Relaxed crystal structures

BiCoO3 (P4mm), relaxed in r2SCAN+U+rVV10:
{"group": "P4mm", "cell": {"a": 3.712, "c": 4.697}, "sites": [["Bi", "1a", 0, 0, 0], ["Co", "1b", 0.5, 0.5, 0.5689], ["O", "1b", 0.5, 0.5, 0.1968], ["O", "2c", 0.5, 0, 0.7232]]}

KCoO2 (I-42d), relaxed in r2SCAN+U+rVV10:
{"group": "I-42d", "cell": {"a": 5.773, "c": 6.95}, "sites": [["Co", "4a", 0, 0, 0], ["K", "4b", 0, 0, 0.5], ["O", "8d", 0.1312, 0.25, 0.125]]}

BaCoO2 (P3121), relaxed in r2SCAN+U+rVV10:
{"group": "P3_121", "cell": {"a": 5.859, "c": 6.703}, "sites": [["Co", "3a", 0.4133, 0, "1/3"], ["Ba", "3b", 0.3458, 0, "5/6"], ["O", "6c", 0.4257, 0.3007, 0.2074]]}

CsCoFeO4 (I-4), relaxed in r2SCAN+U+rVV10:
{"group": "I-4", "cell": {"a": 5.781, "c": 8.141}, "sites": [["Co", "2a", 0, 0, 0], ["Fe", "2c", 0, 0.5, 0.25], ["Cs", "2b", 0, 0, 0.5], ["O", "8g", 0.0557, 0.2449, 0.1249]]}

RbCoO2 (I-42d), relaxed in r2SCAN+U+rVV10:
{"group": "I-42d", "cell": {"a": 5.913, "c": 7.198}, "sites": [["Co", "4a", 0, 0, 0], ["Rb", "4b", 0, 0, 0.5], ["O", "8d", 0.109, 0.25, 0.125]]}

KYCo2O5 (P4/mmm), relaxed in r2SCAN+U+rVV10:
{"group": "P4/mmm", "cell": {"a": 3.805, "c": 7.467}, "sites": [["K", "1a", 0, 0, 0], ["Y", "1b", 0, 0, 0.5], ["Co", "2h", 0.5, 0.5, 0.2398], ["O", "1c", 0.5, 0.5, 0], ["O", "4i", 0, 0.5, 0.3136]]}

BaCaCo2O5 (P4/nbm), relaxed in r2SCAN+U+rVV10:
{"group": "P4/nbm", "origin": 2, "cell": {"a": 5.499, "c": 7.476}, "sites": [["Ba", "2a", 0.25, 0.25, 0], ["Ca", "2b", 0.25, 0.25, 0.5], ["Co", "4h", 0.75, 0.25, 0.2594], ["O", "2c", 0.75, 0.25, 0], ["O", "8m", 0.0192, 0.9808, 0.3019]]}

KLaCo2O5 (P4/mmm), relaxed in r2SCAN+U+rVV10:
{"group": "P4/mmm", "cell": {"a": 3.884, "c": 7.684}, "sites": [["K", "1a", 0, 0, 0], ["La", "1b", 0, 0, 0.5], ["Co", "2h", 0.5, 0.5, 0.2316], ["O", "1c", 0.5, 0.5, 0], ["O", "4i", 0, 0.5, 0.2992]]}

BaCdCo2O5 (P4/mmm), relaxed in r2SCAN+U+rVV10:
{"group": "P4/mmm", "cell": {"a": 3.85, "c": 7.4}, "sites": [["Ba", "1a", 0, 0, 0], ["Cd", "1b", 0, 0, 0.5], ["Co", "2h", 0.5, 0.5, 0.2642], ["O", "1c", 0.5, 0.5, 0], ["O", "4i", 0, 0.5, 0.2994]]}

RbYCo2O5 (P4/mmm), relaxed in r2SCAN+U+rVV10:
{"group": "P4/mmm", "cell": {"a": 3.841, "c": 7.516}, "sites": [["Rb", "1a", 0, 0, 0], ["Y", "1b", 0, 0, 0.5], ["Co", "2h", 0.5, 0.5, 0.2483], ["O", "1c", 0.5, 0.5, 0], ["O", "4i", 0, 0.5, 0.3148]]}

BaYCo2O5 (P4/mmm), relaxed in r2SCAN+U+rVV10:
{"group": "P4/mmm", "cell": {"a": 3.865, "c": 7.508}, "sites": [["Ba", "1a", 0, 0, 0], ["Y", "1b", 0, 0, 0.5], ["Co", "2h", 0.5, 0.5, 0.2622], ["O", "1c", 0.5, 0.5, 0], ["O", "4i", 0, 0.5, 0.3131]]}
